Relaxed structures from a DFT study of interstitial Ru in HfO2 (P21/c)

They can include metastable forms and reference structures, such as a clean host or a free molecule. Learned potentials proposed many of the starting structures, and made any amorphous part.

A periodic cell (Hf48O96Ru, charge +2, net moment 2 μB), relaxed in r2SCAN:
145
Lattice="-4.2421 10.3633 -5.2226 4.2421 10.3633 5.2226 11.0983 -5.1817 -5.2226" pbc="T T T"
Hf 7.749 7.558 -8.92
O 6.174 6.443 -7.948
O 6.672 3.927 -7.727
O 6.677 9.123 -7.74
O 8.463 1.735 -6.963
O 3.39 6.938 -7.035
O 8.476 6.921 -7.016
Hf 5.115 8.007 -6.753
Hf 5.065 2.828 -6.74
Hf -0.021 7.983 -6.748
Hf 2.257 5.406 -6.379
Hf 7.303 5.407 -6.3
Hf 2.196 10.577 -6.295
Hf 7.322 10.582 -6.307
Hf 7.059 0.218 -6.145
O 3.966 4.376 -6.065
O 8.928 -0.895 -6.042
O 9.03 4.313 -6.035
O -1.188 9.495 -6.03
O 3.931 9.508 -6.045
O 9.059 9.518 -6.029
O 10.825 1.331 -5.357
O 0.681 6.506 -5.379
O 10.859 -3.854 -5.335
O 5.625 1.388 -5.253
O 5.736 6.532 -5.331
O 10.845 6.515 -5.327
O 0.616 11.693 -5.314
O 5.749 11.702 -5.338
O 10.899 11.699 -5.294
O 6.24 3.857 -5.106
O 1.11 9.016 -5.101
O 6.247 9.035 -5.121
O 8 0.863 -4.391
O 2.917 6.017 -4.408
O 8.044 6.041 -4.404
O -2.187 11.214 -4.4
O 2.929 11.207 -4.395
O 8.056 11.228 -4.4
Hf 9.771 -0.189 -4.117
Hf 4.66 4.973 -4.127
Hf 9.756 4.952 -4.13
Hf -0.456 10.148 -4.127
Hf 4.669 10.153 -4.146
Hf 9.765 10.151 -4.119
Hf 9.754 15.346 -4.136
Hf 6.85 2.404 -3.652
Hf 11.993 2.378 -3.699
Hf 11.942 7.506 -3.714
Hf 1.804 7.576 -3.701
Hf 6.865 7.559 -3.705
Hf 1.76 12.733 -3.702
Hf 6.877 12.747 -3.712
Hf 11.927 12.815 -3.691
O 8.605 -1.712 -3.448
O 3.515 3.421 -3.447
O 8.594 3.445 -3.421
O -1.646 8.624 -3.407
O 3.509 8.626 -3.431
O 8.607 8.622 -3.43
O -1.629 13.81 -3.426
O 3.496 13.802 -3.45
O 8.604 13.821 -3.431
O 5.288 1.245 -2.681
O 10.411 1.258 -2.73
O 0.199 6.439 -2.749
O 5.295 6.435 -2.718
O 10.409 6.429 -2.722
O 0.185 11.62 -2.712
O 5.307 11.619 -2.736
O 10.372 11.638 -2.664
O 5.314 16.807 -2.74
O 0.725 3.907 -2.557
Ru -2.122 5.182 -2.611
O 5.783 -1.261 -2.481
O 5.79 3.927 -2.485
O 10.912 3.926 -2.51
O 0.688 9.117 -2.499
O 5.802 9.11 -2.503
O 10.899 9.106 -2.472
O 0.686 14.288 -2.492
O 5.81 14.301 -2.541
O 2.494 1.725 -1.79
O 7.602 1.743 -1.772
O 12.726 1.735 -1.795
O 2.491 6.924 -1.791
O 7.589 6.92 -1.79
O 12.743 6.921 -1.814
O 2.503 12.1 -1.8
O 7.583 12.125 -1.774
O 2.492 17.257 -1.773
Hf 4.248 13.142 -1.569
Hf -0.829 2.731 -1.531
Hf 4.221 2.799 -1.509
Hf 9.337 2.813 -1.519
Hf -0.844 8.039 -1.507
Hf 4.233 7.986 -1.516
Hf 9.294 7.969 -1.52
Hf -0.896 13.168 -1.522
Hf 1.344 0.2 -1.085
Hf 1.332 5.395 -1.102
Hf 6.429 5.393 -1.075
Hf 11.553 5.397 -1.094
Hf 1.341 10.594 -1.091
Hf 6.437 10.573 -1.094
Hf 1.326 15.735 -1.104
O 3.041 4.318 -0.821
O 8.169 4.338 -0.826
O 13.284 4.332 -0.821
O 3.054 9.504 -0.817
O 8.181 9.528 -0.813
O 3.097 14.682 -0.83
O 4.85 6.51 -0.1
O 9.987 6.529 -0.12
O 4.858 11.689 -0.115
O 5.473 14.158 0.032
O 0.199 3.847 0.073
O 5.349 3.844 0.117
O 10.482 3.853 0.093
O 0.252 9.03 0.106
O 5.362 9.013 0.11
O 0.272 14.215 0.136
O 0.238 19.399 0.114
O 10.417 9.04 0.158
O 2.038 6.028 0.808
O 7.166 6.038 0.824
O 12.286 6.051 0.809
O 2.067 11.233 0.814
O 7.132 11.169 0.844
O 2.169 16.44 0.821
Hf 4.038 15.328 0.924
Hf 3.776 4.963 1.086
Hf 8.901 4.969 1.074
Hf 3.794 10.139 1.079
Hf 8.84 10.14 1.158
Hf 5.983 7.539 1.532
Hf 11.119 7.563 1.527
Hf 6.032 12.718 1.519
O 2.634 13.81 1.742
O 2.622 8.625 1.794
O 7.708 8.608 1.814
O 4.42 6.423 2.519
O 4.425 11.618 2.506
O 4.924 9.103 2.727
Hf 3.349 7.988 3.699

A periodic cell (Hf48O96Ru, charge +1, net moment 1 μB), relaxed in r2SCAN:
145
Lattice="-4.2421 10.3633 -5.2226 4.2421 10.3633 5.2226 11.0983 -5.1817 -5.2226" pbc="T T T"
Hf 7.751 7.557 -8.921
O 6.172 6.443 -7.948
O 6.676 3.938 -7.737
O 6.673 9.107 -7.731
O 8.475 1.741 -7.019
O 3.358 6.929 -6.989
O 8.486 6.914 -7.015
Hf 5.111 2.822 -6.75
Hf -0.025 7.982 -6.735
Hf 5.098 7.992 -6.744
Hf 7.307 0.224 -6.306
Hf 2.195 5.397 -6.295
Hf 7.322 5.4 -6.306
Hf 2.188 10.575 -6.302
Hf 7.314 10.581 -6.319
O 3.929 9.52 -6.052
O 9.04 -0.851 -6.038
O 3.927 4.325 -6.039
O 9.053 4.33 -6.029
O -1.197 9.504 -6.045
O 9.044 9.511 -6.044
O 10.828 -3.852 -5.352
O 5.737 1.346 -5.333
O 10.848 1.338 -5.329
O 0.616 6.514 -5.315
O 5.746 6.519 -5.337
O 10.881 6.507 -5.297
O 0.614 11.693 -5.324
O 5.746 11.706 -5.344
O 10.855 11.702 -5.341
O 6.242 3.852 -5.12
O 1.109 9.026 -5.107
O 6.239 9.031 -5.13
O 8.043 0.859 -4.404
O 2.927 6.025 -4.393
O 8.053 6.042 -4.4
O -2.197 11.215 -4.415
O 2.928 11.22 -4.405
O 8.048 11.232 -4.415
Hf 9.761 -0.224 -4.131
Hf 4.668 4.97 -4.142
Hf 9.773 4.967 -4.115
Hf -0.466 10.145 -4.138
Hf 4.66 10.148 -4.149
Hf 9.768 10.157 -4.138
Hf 9.767 15.344 -4.12
Hf 11.959 2.34 -3.714
Hf 6.865 2.375 -3.705
Hf 1.758 7.553 -3.701
Hf 6.88 7.564 -3.71
Hf 11.958 7.587 -3.673
Hf 1.745 12.723 -3.694
Hf 6.879 12.739 -3.696
Hf 11.985 12.742 -3.707
O 3.497 8.616 -3.455
O 8.597 -1.735 -3.423
O 3.509 3.447 -3.428
O 8.596 3.442 -3.432
O -1.63 8.631 -3.429
O 8.6 8.642 -3.432
O -1.619 13.804 -3.425
O 3.469 13.797 -3.414
O 8.598 13.831 -3.423
O 10.409 1.246 -2.724
O 5.295 1.252 -2.72
O 0.183 6.438 -2.714
O 5.307 6.437 -2.735
O 10.355 6.452 -2.667
O 0.18 11.607 -2.707
O 5.315 11.623 -2.743
O 10.415 11.628 -2.728
O 5.29 16.791 -2.682
O 5.791 -1.255 -2.487
O 0.689 3.936 -2.498
O 5.803 3.929 -2.502
O 10.878 3.91 -2.472
O 0.684 9.103 -2.496
O 5.807 9.117 -2.539
O 10.91 9.116 -2.505
O 0.683 14.28 -2.494
O 5.783 14.285 -2.479
O 2.502 1.74 -1.79
O 7.589 1.735 -1.794
O 12.736 1.736 -1.82
O 2.5 6.917 -1.798
O 7.585 6.942 -1.776
O 2.5 12.077 -1.798
O 7.629 12.111 -1.808
O 2.498 17.266 -1.79
O 12.671 6.962 -1.714
Hf 4.245 7.963 -1.564
Hf -0.861 2.842 -1.507
Hf 4.232 2.806 -1.517
Hf 9.299 2.79 -1.522
Hf -0.895 7.988 -1.523
Hf 9.321 8.004 -1.52
Hf -0.888 13.166 -1.515
Hf 4.219 13.169 -1.526
Hf 1.325 0.214 -1.107
Hf 1.336 5.406 -1.09
Hf 6.438 5.395 -1.092
Hf 1.331 10.565 -1.101
Hf 6.491 10.582 -1.147
Hf 1.33 15.751 -1.084
Hf 11.345 5.39 -0.931
O 3.097 9.505 -0.853
O 3.054 4.323 -0.818
O 8.174 4.342 -0.813
O 13.166 4.255 -0.752
O 8.202 9.547 -0.838
O 3.05 14.676 -0.806
O 4.924 11.693 -0.158
O 4.855 6.507 -0.115
O 9.881 6.565 -0.035
O 5.459 8.98 0.036
O 0.25 3.844 0.107
O 5.361 3.836 0.111
O 0.27 9.033 0.13
O 10.485 9.038 0.116
O 0.243 14.206 0.119
O 5.352 14.203 0.123
O 0.217 19.401 0.076
O 10.416 3.852 0.159
O 2.058 6.033 0.816
O 7.138 5.998 0.839
O 7.166 11.203 0.814
O 2.174 11.29 0.753
O 2.053 16.398 0.822
O 12.243 6.04 0.854
Hf 3.996 10.155 0.932
Hf 3.791 4.958 1.085
Hf 8.849 4.963 1.147
Hf 8.902 10.15 1.093
Hf 3.783 15.327 1.097
Hf 6.019 7.541 1.521
Hf 6.041 12.755 1.523
Hf 11.095 7.582 1.565
O 2.669 8.584 1.716
O 7.755 8.603 1.777
O 2.603 13.809 1.821
O 4.43 6.429 2.506
O 4.461 11.635 2.473
Ru 2.121 10.364 2.612
O 4.984 9.093 2.668
Hf 3.381 7.958 3.674

A periodic cell (Hf48O96Ru), relaxed in r2SCAN:
145
Lattice="-4.2421 10.3633 -5.2226 4.2421 10.3633 5.2226 11.0983 -5.1817 -5.2226" pbc="T T T"
Hf 7.749 7.555 -8.927
O 6.171 6.438 -7.956
O 6.672 3.934 -7.741
O 6.677 9.102 -7.733
O 8.473 1.738 -7.024
O 3.368 6.921 -7.001
O 8.481 6.914 -7.014
Hf 5.105 2.821 -6.751
Hf -0.024 7.98 -6.736
Hf 5.099 7.997 -6.749
Hf 7.317 0.214 -6.313
Hf 2.195 5.4 -6.293
Hf 7.318 5.399 -6.311
Hf 2.18 10.567 -6.299
Hf 7.312 10.592 -6.327
O 9.041 -0.875 -6.05
O 9.044 9.516 -6.053
O 3.919 4.319 -6.03
O 9.037 4.325 -6.033
O -1.181 9.509 -6.043
O 3.922 9.509 -6.042
O 10.838 -3.859 -5.357
O 5.738 1.338 -5.342
O 10.842 1.342 -5.328
O 0.618 6.516 -5.313
O 5.744 6.524 -5.342
O 10.869 6.504 -5.3
O 0.626 11.696 -5.316
O 5.74 11.699 -5.339
O 10.856 11.709 -5.343
O 6.23 3.851 -5.127
O 1.114 9.024 -5.101
O 6.238 9.034 -5.129
O 8.044 0.849 -4.415
O 2.934 6.038 -4.394
O 8.041 6.041 -4.4
O -2.19 11.216 -4.411
O 2.935 11.227 -4.405
O 8.048 11.236 -4.42
Hf 9.775 -0.221 -4.14
Hf 4.678 4.983 -4.139
Hf 9.757 4.953 -4.106
Hf -0.464 10.144 -4.133
Hf 4.659 10.147 -4.144
Hf 9.769 10.159 -4.144
Hf 9.766 15.338 -4.137
Hf 6.853 2.364 -3.716
Hf 11.98 2.389 -3.69
Hf 1.758 7.553 -3.691
Hf 6.877 7.567 -3.706
Hf 11.95 7.556 -3.678
Hf 1.746 12.728 -3.689
Hf 6.876 12.738 -3.695
Hf 11.98 12.744 -3.714
O 8.598 -1.729 -3.423
O 8.55 3.434 -3.447
O 3.533 3.473 -3.41
O -1.632 8.631 -3.432
O 3.491 8.625 -3.439
O 8.596 8.648 -3.433
O -1.615 13.792 -3.428
O 3.468 13.804 -3.41
O 8.59 13.838 -3.413
O 5.283 1.248 -2.721
O 10.405 1.235 -2.719
Ru 13.163 5.044 -2.669
O 0.179 6.444 -2.714
O 5.302 6.447 -2.729
O 10.336 6.455 -2.677
O 0.182 11.607 -2.706
O 5.311 11.624 -2.74
O 10.413 11.624 -2.733
O 5.297 16.793 -2.686
O 5.797 -1.259 -2.487
O 5.819 3.937 -2.5
O 10.746 3.889 -2.45
O 0.686 3.95 -2.5
O 0.681 9.102 -2.495
O 5.804 9.118 -2.531
O 10.911 9.107 -2.505
O 0.679 14.279 -2.488
O 5.782 14.287 -2.473
O 2.552 1.748 -1.774
O 7.57 1.712 -1.81
O 12.731 1.752 -1.811
O 2.492 6.928 -1.782
O 7.586 6.941 -1.78
O 12.694 6.896 -1.763
O 2.495 12.09 -1.795
O 7.626 12.106 -1.808
O 2.505 17.265 -1.787
Hf -0.867 2.799 -1.538
Hf 4.249 2.819 -1.505
Hf 9.268 2.777 -1.512
Hf -0.897 7.987 -1.52
Hf 4.232 7.989 -1.535
Hf 9.323 8.002 -1.52
Hf -0.888 13.164 -1.513
Hf 4.219 13.174 -1.519
Hf 1.342 0.23 -1.116
Hf 1.327 5.406 -1.08
Hf 6.432 5.405 -1.087
Hf 1.338 10.563 -1.096
Hf 6.475 10.581 -1.132
Hf 1.326 15.756 -1.083
Hf 11.358 5.369 -0.963
O 3.059 4.336 -0.816
O 8.152 4.331 -0.801
O 3.105 9.534 -0.845
O 8.195 9.54 -0.835
O 3.051 14.681 -0.804
O 13.151 4.224 -0.745
O 4.929 11.713 -0.153
O 4.85 6.516 -0.109
O 9.888 6.558 -0.047
O 0.246 3.831 0.099
O 5.361 3.846 0.121
O 0.245 9.032 0.117
O 5.455 8.999 0.055
O 10.485 9.033 0.114
O 0.239 14.202 0.12
O 5.357 14.22 0.124
O 0.226 19.409 0.073
O 10.408 3.848 0.169
O 2.154 11.277 0.749
O 2.025 6.002 0.837
O 7.144 6.014 0.835
O 12.254 6.048 0.833
O 7.186 11.217 0.808
O 2.051 16.395 0.827
Hf 3.983 10.204 1.011
Hf 3.775 4.967 1.091
Hf 8.852 4.966 1.142
Hf 8.904 10.145 1.09
Hf 3.781 15.324 1.104
Hf 6.01 7.553 1.519
Hf 6.076 12.778 1.514
Hf 11.103 7.574 1.554
O 2.746 8.481 1.651
O 7.761 8.602 1.779
O 2.604 13.791 1.803
O 4.444 6.422 2.511
O 4.589 11.693 2.463
O 5.032 9.1 2.683
Hf 3.382 7.988 3.651
